Relaxed structures from a DFT study of cleavage through a sheet of Be on Al sites in the (111) plane of Al (Fm-3m); 3.63 Be per nm² or 1 per 4 primitive cells of the plane, neutral cell, cut between atomic planes 2.30 Å apart

They can include metastable forms, forms that only their symmetry keeps from distorting, and reference structures, such as a clean host or a free molecule. Many lattices were held, and may come from another functional. Learned potentials proposed many of the starting structures, and made any amorphous part.

A slab (27 Al and 1 Be atoms), relaxed in r2SCAN with the first 4 atoms held:
28
Lattice="5.6401 0 0 2.82 4.8844 0 0 0 26.3" pbc="T T F"
Al 1.408 0.811 13.158
Al 4.228 0.811 13.158
Al 2.818 3.253 13.158
Al 5.638 3.253 13.158
Al 1.408 0.811 6.196
Al 4.228 0.811 6.195
Al 2.819 3.253 6.195
Al 5.638 3.253 6.195
Al 2.818 1.625 8.529
Al 5.638 1.625 8.529
Al 4.228 4.067 8.529
Al 7.048 4.067 8.528
Al 1.408 2.438 10.838
Al 4.228 2.439 10.836
Al 2.819 4.882 10.838
Al 5.638 4.882 10.838
Al 2.814 1.623 15.481
Al 5.642 1.623 15.481
Al 4.228 4.072 15.481
Al 7.048 4.067 15.484
Al 4.228 2.439 17.748
Al 0.006 0.001 17.791
Al 2.811 0.001 17.791
Al 1.408 2.43 17.791
Be 1.408 0.811 19.81
Al 4.228 0.815 20.079
Al 2.822 3.251 20.079
Al 5.634 3.251 20.079

A periodic cell of the crystal with a sheet of the guest (Al27Be), relaxed in r2SCAN with its height free:
{"group": "R-3m", "cell": {"a": 5.64, "c": 47.921}, "sites": [["Al", "6c", 0, 0, 0.1428], ["Al", "6c", 0, 0, 0.2859], ["Al", "6c", 0, 0, 0.4276], ["Al", "9e", 0, 0.5, 0], ["Al", "18h", 0.0003, 0.5002, 0.1426], ["Al", "18h", 0.0008, 0.5004, 0.572], ["Al", "18h", 0.0047, 0.5023, 0.7129], ["Be", "3a", 0, 0, 0]]}
